Relaxed structures: V(110) on Al2O3(11−20) (corundum structure)

The metal film is strained to fit the substrate, and the learned potential PET-MAD placed it. DFT then relaxed the substrate's upper half and the film's two nearest planes, with the rest of the film rigid.

The substrate's slab alone (32 Al and 48 O atoms), relaxed in r2SCAN+rVV10:
80
Lattice="0.5206 5.094 0 -13.9717 0 0 0 0 28.0558" pbc="T T F"
O -8.213 5.091 5.5
O -1.228 5.091 5.5
O -10.989 1.808 5.752
O -4.003 1.808 5.752
O -12.941 3.285 5.753
O -5.955 3.285 5.753
Al -9.378 1.327 6.387
Al -2.392 1.327 6.387
Al -7.568 3.762 6.388
Al -0.582 3.762 6.388
Al -12.727 1.606 6.475
Al -5.741 1.606 6.475
Al -11.204 3.486 6.476
Al -4.218 3.486 6.476
O -7.503 1.777 7.043
O -0.517 1.777 7.043
O -9.443 3.316 7.046
O -2.457 3.316 7.046
O -12.226 0 7.277
O -5.24 0 7.277
O -11.966 2.546 7.971
O -4.98 2.546 7.971
O -9.729 0.761 8.097
O -2.744 0.761 8.097
O -7.215 4.333 8.097
O -0.229 4.333 8.097
Al -11.392 1.021 8.821
Al -4.406 1.021 8.821
Al -7.925 1.064 8.76
Al -0.939 1.064 8.76
Al -9.02 4.03 8.76
Al -2.034 4.03 8.76
Al -12.539 4.073 8.82
Al -5.553 4.073 8.82
O -13.216 0.78 9.521
O -6.23 0.78 9.521
O -10.714 4.314 9.521
O -3.728 4.314 9.521
O -8.472 2.547 9.713
O -1.486 2.547 9.713
O -8.732 0 10.282
O -1.747 0 10.282
O -10.975 1.76 10.479
O -3.99 1.76 10.479
O -12.955 3.334 10.479
O -5.969 3.334 10.479
Al -12.799 1.524 11.158
Al -9.279 1.482 11.224
Al -5.813 1.524 11.158
Al -2.293 1.482 11.224
Al -11.131 3.57 11.157
Al -7.666 3.611 11.224
Al -4.145 3.57 11.157
Al -0.68 3.611 11.224
O -7.476 1.785 11.88
O -0.491 1.785 11.88
O -9.468 3.308 11.88
O -2.482 3.308 11.88
O -12.226 0 12.009
O -5.24 0 12.009
O -11.965 2.546 12.713
O -4.979 2.546 12.713
O -9.702 0.769 12.938
O -2.716 0.769 12.938
O -7.243 4.324 12.94
O -0.257 4.324 12.94
Al -11.463 0.941 13.507
Al -4.478 0.941 13.507
Al -12.466 4.152 13.507
Al -5.481 4.152 13.507
Al -7.828 1.214 13.594
Al -0.842 1.214 13.594
Al -9.116 3.877 13.595
Al -2.13 3.877 13.595
O -13.203 0.734 14.23
O -6.217 0.734 14.23
O -10.727 4.358 14.23
O -3.741 4.358 14.23
O -8.472 2.545 14.48
O -1.486 2.545 14.48

The strained film alone (48 V atoms), relaxed in r2SCAN+rVV10:
48
Lattice="0.5206 5.094 0 -13.9717 0 0 0 0 28.0558" pbc="T T F"
V -1.275 0.108 16.659
V -12.874 0.533 16.659
V -10.502 0.957 16.659
V -8.13 1.382 16.659
V -5.758 1.806 16.659
V -3.386 2.231 16.659
V -1.014 2.655 16.659
V -12.614 3.08 16.659
V -10.242 3.504 16.659
V -7.87 3.929 16.659
V -5.498 4.353 16.659
V -3.126 4.777 16.659
V -7.077 0.32 18.761
V -4.705 0.745 18.761
V -2.333 1.169 18.761
V 0.039 1.594 18.761
V -11.56 2.018 18.761
V -9.188 2.443 18.761
V -6.816 2.867 18.761
V -4.444 3.292 18.761
V -2.072 3.716 18.761
V 0.3 4.141 18.761
V -11.3 4.565 18.761
V -8.928 4.99 18.761
V -1.279 0.109 20.919
V -12.879 0.533 20.919
V -10.507 0.958 20.919
V -8.135 1.382 20.919
V -5.763 1.807 20.919
V -3.391 2.231 20.919
V -1.019 2.656 20.919
V -12.618 3.08 20.919
V -10.246 3.505 20.919
V -7.874 3.929 20.919
V -5.502 4.354 20.919
V -3.13 4.778 20.919
V -7.079 0.321 23.024
V -4.707 0.745 23.024
V -2.335 1.17 23.024
V 0.037 1.594 23.024
V -11.562 2.019 23.024
V -9.19 2.443 23.024
V -6.818 2.868 23.024
V -4.446 3.292 23.024
V -2.074 3.717 23.024
V 0.298 4.141 23.024
V -11.302 4.566 23.024
V -8.93 4.99 23.024
